Relaxed point defects in CuHg2GaTe4 (I-4)

Each is one defect in a periodic cell, named by the atoms that it adds and removes. Nearby atoms may have rearranged, and its site needn't be the most stable one. Unless it was free, the lattice is the bulk crystal's, which may come from another functional.

Ga in place of one Cu atom (Cu5Ga7Hg12Te24, charge +2), relaxed in r2SCAN:
48
Lattice="3.1633 -9.4898 -6.2178 3.1633 9.4898 -6.2178 9.4898 -3.1633 6.2178" pbc="T T T"
Hg 6.213 -3.23 -9.277
Te 8.105 -4.702 -7.747
Te 4.547 -1.601 -7.71
Te 10.819 -1.6 -7.741
Te 8.106 1.614 -7.684
Te 4.535 4.674 -7.74
Cu 3.168 -3.158 -6.215
Cu 9.466 -3.159 -6.222
Hg 6.316 -0.001 -6.173
Cu 3.164 3.138 -6.214
Cu 9.5 3.164 -6.189
Hg 6.407 -6.263 -6.107
Te 7.968 -8.121 -4.702
Te 4.721 -4.515 -4.707
Te 11.015 -4.531 -4.714
Te 7.938 -1.788 -4.702
Te 14.219 -1.715 -4.692
Te 4.711 1.79 -4.69
Te 11.049 1.785 -4.685
Te 7.931 4.532 -4.693
Te 4.751 8.045 -4.673
Hg 3.241 -0.104 -3.18
Ga 6.329 -9.405 -3.091
Hg 3.269 -6.289 -3.071
Hg 9.467 -6.304 -3.1
Ga 6.348 -3.163 -3.101
Ga 12.634 -3.226 -3.099
Hg 9.486 -0.019 -3.12
Ga 6.321 3.159 -3.092
Te 11.204 4.733 -1.555
Te 11.292 -7.851 -1.529
Te 7.694 -4.783 -1.503
Te 4.983 -1.55 -1.501
Te 11.308 -1.555 -1.546
Te 7.713 1.546 -1.525
Te 1.461 1.586 -1.548
Hg 9.417 -9.393 -0.142
Hg 3.221 -3.246 -0.128
Hg 9.505 -3.165 -0.075
Cu 6.354 0.003 0
Hg 9.403 3.103 0.105
Te 11.095 -4.943 1.485
Te 7.899 -1.401 1.479
Te 11.089 1.334 1.504
Hg 6.245 -3.065 3.022
Ga 9.553 -6.349 3.087
Ga 9.426 0.004 3.093
Ga 9.491 -3.164 6.209

Ga in place of one Hg atom (Cu6Ga7Hg11Te24, charge +1), relaxed in r2SCAN:
48
Lattice="3.1633 -9.4898 -6.2178 3.1633 9.4898 -6.2178 9.4898 -3.1633 6.2178" pbc="T T T"
Hg 6.363 -3.175 -9.335
Ga 9.474 -0.044 -9.299
Hg 6.26 3.166 -9.329
Te 8.134 -4.744 -7.736
Te 10.889 -1.611 -7.719
Te 4.645 -1.519 -7.653
Te 8.01 1.528 -7.658
Te 4.522 4.717 -7.717
Hg 6.332 -6.341 -6.227
Cu 3.224 -3.137 -6.202
Cu 9.477 -3.142 -6.219
Ga 6.33 0.003 -6.221
Cu 3.183 3.107 -6.22
Cu 9.45 3.146 -6.229
Te 7.85 -1.699 -4.792
Te 4.803 1.679 -4.781
Te 7.905 -8.114 -4.66
Te 4.711 -4.578 -4.692
Te 11.049 -4.526 -4.684
Te 14.268 -1.788 -4.729
Te 11.053 1.799 -4.732
Te 7.94 4.551 -4.709
Te 4.715 8.106 -4.709
Hg 9.494 -6.33 -3.108
Ga 6.277 -3.151 -3.117
Ga 12.659 -3.12 -3.1
Hg 3.139 -0.051 -3.118
Hg 9.493 0.056 -3.129
Ga 6.369 3.151 -3.117
Te 11.33 -7.84 -1.52
Te 7.664 -4.778 -1.542
Te 11.234 -1.552 -1.527
Te 4.948 -1.536 -1.504
Te 1.402 1.549 -1.531
Te 7.698 1.543 -1.492
Te 11.282 4.78 -1.514
Hg 9.516 -9.458 -0.029
Hg 3.159 -3.167 -0.016
Hg 9.446 -3.179 -0.003
Cu 0.019 0.002 -0.012
Cu 6.308 0.009 0.039
Hg 9.498 3.169 -0.01
Te 11.09 -4.96 1.485
Te 7.887 -1.365 1.52
Te 11.136 1.372 1.515
Ga 9.486 -6.321 3.109
Hg 6.34 -3.161 3.101
Ga 9.509 0.01 3.109

Hg in place of one Cu atom (Cu11Ga12Hg25Te48, charge +1), relaxed in r2SCAN:
96
Lattice="-9.4898 -9.4898 -6.2178 9.4898 -9.4898 -6.2178 6.3266 -6.3266 12.4356" pbc="T T T"
Hg 0.072 -15.739 -9.243
Te 1.79 -17.386 -7.71
Te 4.521 -14.283 -7.74
Te -1.794 -14.246 -7.703
Cu 3.155 -15.817 -6.202
Hg 0.007 -12.64 -6.203
Cu -3.153 -9.496 -6.215
Hg 6.252 -12.709 -6.141
Te -1.608 -17.188 -4.7
Te 4.72 -17.186 -4.708
Te 7.932 -14.454 -4.707
Te 1.608 -14.437 -4.701
Te -1.605 -10.858 -4.696
Te 4.7 -10.855 -4.698
Te -4.7 -8.119 -4.7
Te 1.608 -8.111 -4.709
Te -7.808 -11.025 -4.572
Te 7.801 -7.95 -4.571
Hg 3.141 -18.963 -3.136
Ga 0.001 -15.812 -3.11
Ga 6.316 -15.817 -3.107
Hg 3.152 -12.66 -3.094
Hg -3.155 -12.649 -3.115
Ga -6.276 -9.468 -3.067
Ga 0.003 -9.481 -3.108
Ga 6.27 -9.508 -3.062
Hg -3.142 -6.309 -3.105
Hg 3.172 -6.337 -3.127
Hg 9.415 -12.728 -3.032
Te 4.956 -20.51 -1.534
Te 1.375 -17.424 -1.517
Te 7.701 -17.425 -1.525
Te -1.368 -14.199 -1.519
Te 4.957 -14.201 -1.517
Te -4.919 -11.094 -1.491
Te 1.376 -11.09 -1.513
Te 7.689 -11.094 -1.494
Te -1.367 -7.865 -1.519
Te 4.922 -7.88 -1.482
Te 1.37 -4.785 -1.524
Hg 3.099 -22.064 -0.106
Hg 3.233 -3.236 -0.094
Cu 6.327 -18.968 -0.013
Hg -3.157 -15.809 -0.038
Hg 3.175 -15.824 -0.024
Hg 9.472 -15.811 -0.014
Cu 6.318 -12.656 0.011
Cu -6.323 -12.641 -0.008
Cu 0.005 -12.649 -0.011
Hg -3.146 -9.462 0
Hg 3.141 -9.493 0.023
Hg 9.477 -9.491 0.024
Cu 0.002 -6.327 0.003
Cu 6.328 -6.334 0.006
Te 1.54 -20.338 1.517
Te 7.878 -20.334 1.508
Te 4.777 -17.604 1.505
Te 11.08 -17.615 1.485
Te -4.757 -14.016 1.488
Te 1.578 -14.019 1.481
Te 7.877 -14.03 1.51
Te -1.541 -11.257 1.489
Te 4.769 -11.276 1.515
Te 11.098 -11.285 1.509
Te 1.549 -7.687 1.521
Te 4.788 -4.963 1.525
Hg 0.085 -15.887 3.005
Hg 12.565 -15.733 3.003
Ga 3.181 -18.986 3.096
Ga 9.491 -18.967 3.115
Hg 6.325 -15.815 3.101
Ga 3.169 -12.658 3.105
Ga -3.179 -12.599 3.059
Ga 9.474 -12.645 3.095
Hg -0.002 -9.479 3.101
Hg 6.322 -9.487 3.101
Ga 3.16 -6.323 3.11
Te -1.621 -14.134 4.56
Te 1.809 -17.368 4.696
Te 8.111 -17.367 4.703
Te 4.534 -14.275 4.697
Te 10.843 -14.264 4.698
Te 1.805 -11.023 4.683
Te 8.113 -11.042 4.696
Te 4.542 -7.93 4.699
Te 1.796 -4.724 4.722
Hg -3.164 -15.81 6.21
Cu 9.48 -15.814 6.217
Hg 6.337 -12.67 6.183
Cu 3.172 -9.482 6.203
Cu 9.488 -9.487 6.202
Hg 0.084 -12.579 6.295
Te 4.724 -10.883 7.691
Te 7.923 -8.118 7.704
Ga 6.345 -9.536 9.275
Te 4.785 -8.001 10.774

One Cu vacancy (Cu11Ga12Hg24Te48, charge -1), relaxed in r2SCAN:
95
Lattice="-9.4898 -9.4898 -6.2178 9.4898 -9.4898 -6.2178 6.3266 -6.3266 12.4356" pbc="T T T"
Hg -0.052 -15.883 -9.392
Te 1.807 -17.369 -7.749
Te -1.775 -14.272 -7.747
Te 4.551 -14.251 -7.727
Hg 0.019 -18.978 -6.25
Hg 6.383 -12.595 -6.32
Cu -3.158 -15.812 -6.219
Cu 3.173 -15.818 -6.228
Hg 0.007 -12.658 -6.237
Cu -3.169 -9.492 -6.22
Hg -6.374 -12.596 -6.139
Te -7.967 -10.746 -4.754
Te 7.988 -8.233 -4.753
Te -1.597 -17.191 -4.711
Te 4.729 -17.183 -4.701
Te 1.617 -14.443 -4.707
Te 7.933 -14.411 -4.702
Te -1.599 -10.865 -4.712
Te 4.741 -10.863 -4.711
Te -4.729 -8.118 -4.707
Te 1.617 -8.119 -4.713
Hg 9.554 -12.577 -3.177
Hg 3.187 -18.984 -3.102
Ga 0.006 -15.815 -3.11
Ga 6.345 -15.803 -3.113
Hg -3.155 -12.653 -3.114
Hg 3.182 -12.642 -3.135
Ga -6.321 -9.535 -3.113
Ga 0.003 -9.485 -3.111
Ga 6.339 -9.446 -3.115
Hg -3.18 -6.336 -3.129
Hg 3.158 -6.306 -3.114
Te 4.96 -20.551 -1.519
Te 1.382 -17.428 -1.515
Te 7.702 -17.423 -1.502
Te -1.372 -14.213 -1.51
Te 4.951 -14.209 -1.512
Te -4.931 -11.108 -1.496
Te 1.382 -11.103 -1.519
Te 7.705 -11.096 -1.526
Te -1.369 -7.869 -1.517
Te 4.94 -7.872 -1.509
Te 1.382 -4.759 -1.514
Cu 6.333 -18.997 0.002
Hg 3.17 -15.815 0.005
Hg 9.505 -15.813 -0.005
Cu 0.01 -12.66 0
Cu 6.334 -12.646 -0.01
Hg -3.152 -9.477 -0.003
Hg 3.158 -9.483 0.002
Cu -0.005 -6.304 0.004
Hg 3.231 -22.199 0.08
Te 1.581 -20.361 1.502
Te 7.889 -20.379 1.511
Te 4.779 -17.61 1.513
Te 11.106 -17.599 1.525
Te -4.763 -14.027 1.528
Te 1.552 -14.038 1.528
Te 7.89 -14.02 1.511
Te -1.536 -11.262 1.505
Te 4.773 -11.278 1.512
Te 11.105 -11.272 1.512
Te 1.553 -7.689 1.517
Te 4.769 -4.944 1.509
Ga 3.158 -18.97 3.117
Ga 9.485 -18.994 3.095
Hg 6.334 -15.813 3.098
Ga -3.112 -12.662 3.108
Ga 3.162 -12.651 3.11
Ga 9.513 -12.664 3.112
Hg 0.005 -9.479 3.118
Hg 6.337 -9.488 3.105
Ga 3.168 -6.317 3.115
Hg 12.73 -15.888 3.165
Hg -0.075 -15.752 3.17
Te 1.771 -17.368 4.699
Te 8.123 -17.372 4.696
Te 4.543 -14.265 4.703
Te 10.899 -14.265 4.701
Te 1.784 -11.053 4.715
Te 8.126 -11.049 4.699
Te 4.545 -7.936 4.707
Te 1.784 -4.702 4.694
Te -1.907 -14.308 4.759
Hg -0.051 -12.711 6.126
Cu 9.508 -15.817 6.207
Hg 6.331 -12.655 6.212
Cu 3.161 -9.488 6.221
Cu 9.497 -9.495 6.224
Hg 6.333 -6.332 6.247
Cu 3.172 -3.173 6.228
Te 4.714 -10.878 7.721
Te 7.945 -8.128 7.744
Ga 6.291 -9.488 9.325
Te 5.081 -7.843 10.966

Cu in place of one Hg atom (Cu13Ga12Hg23Te48, charge -1), relaxed in r2SCAN:
96
Lattice="-9.4898 -9.4898 -6.2178 9.4898 -9.4898 -6.2178 6.3266 -6.3266 12.4356" pbc="T T T"
Hg 0.075 -15.893 -9.241
Te -1.781 -14.274 -7.73
Te 4.51 -14.289 -7.72
Te 1.665 -17.526 -7.58
Cu -3.107 -15.865 -6.19
Cu 3.113 -15.873 -6.24
Hg -6.313 -12.659 -6.185
Hg 0.002 -12.665 -6.22
Hg 6.304 -12.67 -6.215
Cu -3.178 -9.487 -6.19
Cu 3.183 -9.486 -6.214
Cu 9.488 -9.499 -6.201
Te -1.449 -17.312 -4.849
Te 4.705 -17.193 -4.696
Te 1.613 -14.45 -4.704
Te 7.937 -14.422 -4.674
Te -7.935 -10.878 -4.686
Te -1.603 -10.864 -4.696
Te 4.741 -10.856 -4.681
Te -4.745 -8.118 -4.671
Te 1.611 -8.113 -4.706
Te 7.943 -8.112 -4.686
Hg 3.092 -19.053 -3.193
Ga -0.021 -15.87 -3.156
Ga 6.318 -15.818 -3.11
Hg -3.174 -12.653 -3.103
Hg 3.169 -12.662 -3.125
Ga -6.382 -9.465 -3.055
Ga 0.001 -9.482 -3.101
Ga 6.382 -9.522 -3.059
Hg -3.175 -6.322 -3.108
Hg 3.174 -6.329 -3.1
Hg 9.41 -12.581 -3.025
Te 4.93 -20.526 -1.535
Te 1.388 -17.43 -1.525
Te 7.698 -17.436 -1.509
Te -1.371 -14.234 -1.541
Te 4.981 -14.181 -1.51
Te -4.96 -11.105 -1.511
Te 1.379 -11.101 -1.512
Te -1.378 -7.874 -1.501
Te 4.964 -7.883 -1.509
Te 1.378 -4.772 -1.502
Te 7.821 -10.952 -1.36
Cu 0.003 -18.978 -0.01
Cu 6.321 -19 0.005
Hg 3.178 -15.812 -0.037
Hg 9.494 -15.811 -0.014
Cu -0.001 -12.672 -0.013
Cu 6.378 -12.607 -0.018
Cu 12.605 -12.61 0.029
Hg -3.181 -9.488 0.002
Hg 3.174 -9.491 0.001
Cu 9.493 -9.498 0.004
Cu -0.008 -6.316 0.025
Te 10.954 -11.161 1.37
Te 7.864 -20.378 1.538
Te 1.557 -20.35 1.513
Te 4.774 -17.603 1.514
Te 11.097 -17.614 1.512
Te -4.794 -14.009 1.507
Te 1.564 -14.034 1.508
Te 7.886 -14.025 1.514
Te -1.56 -11.295 1.507
Te 4.785 -11.279 1.517
Te 1.559 -7.701 1.522
Te 4.801 -4.984 1.513
Hg 6.402 -9.414 3.018
Ga 3.17 -18.985 3.117
Ga 9.487 -18.992 3.109
Hg 0.006 -15.818 3.105
Hg 6.335 -15.81 3.105
Hg 12.65 -15.812 3.105
Ga -3.175 -12.658 3.113
Ga 3.171 -12.653 3.103
Ga 9.525 -12.605 3.059
Hg -0.007 -9.496 3.102
Ga 3.17 -6.321 3.12
Te 1.79 -17.372 4.713
Te 8.125 -17.374 4.711
Te -1.793 -14.272 4.706
Te 4.53 -14.269 4.717
Te 10.865 -14.244 4.683
Te 1.785 -11.052 4.705
Te 8.117 -11.038 4.683
Te 4.561 -7.955 4.682
Te 1.788 -4.705 4.7
Hg -0.004 -12.656 6.225
Hg 12.665 -12.666 6.222
Hg 6.343 -12.642 6.194
Cu 3.172 -9.493 6.208
Hg 6.31 -6.314 6.213
Te 4.722 -10.869 7.735
Te 7.929 -8.113 7.728
Ga 6.326 -9.488 9.334
Te 4.941 -7.887 10.929
